Relaxed structures from a DFT study of Ar on W's site in W (Im-3m)

They can include metastable forms and reference structures, such as a clean host or a free molecule. Learned potentials proposed many of the starting structures, and made any amorphous part.

A periodic cell (ArW215), relaxed in r2SCAN:
216
Lattice="-9.507 9.507 9.507 9.507 -9.507 9.507 9.507 9.507 -9.507" pbc="T T T"
W 7.903 7.903 -7.903
W 6.345 6.345 -6.345
W 9.507 6.337 -6.337
W 6.337 9.507 -6.337
W 4.753 4.753 -4.753
W 7.925 4.755 -4.755
W 11.089 4.755 -4.755
W 4.755 7.925 -4.755
W 4.755 11.089 -4.755
W 7.92 7.92 -4.74
W 3.162 3.162 -3.162
W 6.334 3.17 -3.17
W 9.507 3.169 -3.169
W 12.679 3.17 -3.17
W 3.17 6.334 -3.17
W 6.337 6.337 -3.172
W 9.507 6.336 -3.166
W 3.169 9.507 -3.169
W 6.336 9.507 -3.166
W 3.17 12.679 -3.17
W 1.604 1.604 -1.604
W 4.767 1.587 -1.587
W 7.924 1.585 -1.585
W 11.09 1.585 -1.585
W 14.247 1.587 -1.587
W 1.587 4.767 -1.587
W 4.752 4.752 -1.582
W 7.921 4.753 -1.586
W 11.093 4.753 -1.586
W 1.585 7.924 -1.585
W 4.753 7.921 -1.586
W 7.922 7.922 -1.583
W 1.585 11.09 -1.585
W 4.753 11.093 -1.586
W 1.587 14.247 -1.587
Ar 0 0 0
W 3.215 0 0
W 6.342 0 0
W 9.507 0 0
W 12.672 0 0
W 15.799 0 0
W 0 3.215 0
W 3.17 3.17 0
W 6.341 3.171 0
W 9.507 3.169 0
W 12.673 3.171 0
W 0 6.342 0
W 3.171 6.341 0
W 6.338 6.338 0
W 9.507 6.338 0
W 0 9.507 0
W 3.169 9.507 0
W 6.338 9.507 0
W 0 12.672 0
W 3.171 12.673 0
W 0 15.799 0
W 1.604 -1.604 1.604
W 4.767 -1.587 1.587
W 7.924 -1.585 1.585
W 11.09 -1.585 1.585
W 14.247 -1.587 1.587
W -1.604 1.604 1.604
W 1.604 1.604 1.604
W 4.767 1.587 1.587
W 7.924 1.585 1.585
W 11.09 1.585 1.585
W 14.247 1.587 1.587
W -1.587 4.767 1.587
W 1.587 4.767 1.587
W 4.752 4.752 1.582
W 7.921 4.753 1.586
W 11.093 4.753 1.586
W -1.585 7.924 1.585
W 1.585 7.924 1.585
W 4.753 7.921 1.586
W 7.922 7.922 1.583
W -1.585 11.09 1.585
W 1.585 11.09 1.585
W 4.753 11.093 1.586
W -1.587 14.247 1.587
W 1.587 14.247 1.587
W 3.162 -3.162 3.162
W 6.334 -3.17 3.17
W 9.507 -3.169 3.169
W 12.679 -3.17 3.17
W 0 0 3.215
W 3.17 0 3.17
W 6.341 0 3.171
W 9.507 0 3.169
W 12.673 0 3.171
W -3.162 3.162 3.162
W 0 3.17 3.17
W 3.162 3.162 3.162
W 6.334 3.17 3.17
W 9.507 3.169 3.169
W 12.679 3.17 3.17
W -3.17 6.334 3.17
W 0 6.341 3.171
W 3.17 6.334 3.17
W 6.337 6.337 3.172
W 9.507 6.336 3.166
W -3.169 9.507 3.169
W 0 9.507 3.169
W 3.169 9.507 3.169
W 6.336 9.507 3.166
W -3.17 12.679 3.17
W 0 12.673 3.171
W 3.17 12.679 3.17
W 7.92 7.92 4.74
W 4.753 -4.753 4.753
W 7.925 -4.755 4.755
W 11.089 -4.755 4.755
W 1.587 -1.587 4.767
W 4.752 -1.582 4.752
W 7.921 -1.586 4.753
W 11.093 -1.586 4.753
W -1.587 1.587 4.767
W 1.587 1.587 4.767
W 4.752 1.582 4.752
W 7.921 1.586 4.753
W 11.093 1.586 4.753
W -4.753 4.753 4.753
W -1.582 4.752 4.752
W 1.582 4.752 4.752
W 4.753 4.753 4.753
W 7.925 4.755 4.755
W 11.089 4.755 4.755
W -4.755 7.925 4.755
W -1.586 7.921 4.753
W 1.586 7.921 4.753
W 4.755 7.925 4.755
W -4.755 11.089 4.755
W -1.586 11.093 4.753
W 1.586 11.093 4.753
W 4.755 11.089 4.755
W 6.345 -6.345 6.345
W 9.507 -6.337 6.337
W 3.17 -3.17 6.334
W 6.337 -3.172 6.337
W 9.507 -3.166 6.336
W 0 0 6.342
W 3.171 0 6.341
W 6.338 0 6.338
W 9.507 0 6.338
W -3.17 3.17 6.334
W 0 3.171 6.341
W 3.17 3.17 6.334
W 6.337 3.172 6.337
W 9.507 3.166 6.336
W -6.345 6.345 6.345
W -3.172 6.337 6.337
W 0 6.338 6.338
W 3.172 6.337 6.337
W 6.345 6.345 6.345
W 9.507 6.337 6.337
W -6.337 9.507 6.337
W -3.166 9.507 6.336
W 0 9.507 6.338
W 3.166 9.507 6.336
W 6.337 9.507 6.337
W 7.903 -7.903 7.903
W 4.755 -4.755 7.925
W 7.92 -4.74 7.92
W 1.585 -1.585 7.924
W 4.753 -1.586 7.921
W 7.922 -1.583 7.922
W -1.585 1.585 7.924
W 1.585 1.585 7.924
W 4.753 1.586 7.921
W 7.922 1.583 7.922
W 7.92 4.74 7.92
W -4.755 4.755 7.925
W -1.586 4.753 7.921
W 1.586 4.753 7.921
W 4.755 4.755 7.925
W -7.903 7.903 7.903
W -4.74 7.92 7.92
W -1.583 7.922 7.922
W 1.583 7.922 7.922
W 4.74 7.92 7.92
W 7.903 7.903 7.903
W 6.337 -6.337 9.507
W 3.169 -3.169 9.507
W 6.336 -3.166 9.507
W 0 0 9.507
W 3.169 0 9.507
W 6.338 0 9.507
W -3.169 3.169 9.507
W 0 3.169 9.507
W 3.169 3.169 9.507
W 6.336 3.166 9.507
W -6.337 6.337 9.507
W -3.166 6.336 9.507
W 0 6.338 9.507
W 3.166 6.336 9.507
W 6.337 6.337 9.507
W 4.755 -4.755 11.089
W 1.585 -1.585 11.09
W 4.753 -1.586 11.093
W -1.585 1.585 11.09
W 1.585 1.585 11.09
W 4.753 1.586 11.093
W -4.755 4.755 11.089
W -1.586 4.753 11.093
W 1.586 4.753 11.093
W 4.755 4.755 11.089
W 3.17 -3.17 12.679
W 0 0 12.672
W 3.171 0 12.673
W -3.17 3.17 12.679
W 0 3.171 12.673
W 3.17 3.17 12.679
W 1.587 -1.587 14.247
W -1.587 1.587 14.247
W 1.587 1.587 14.247
W 0 0 15.799
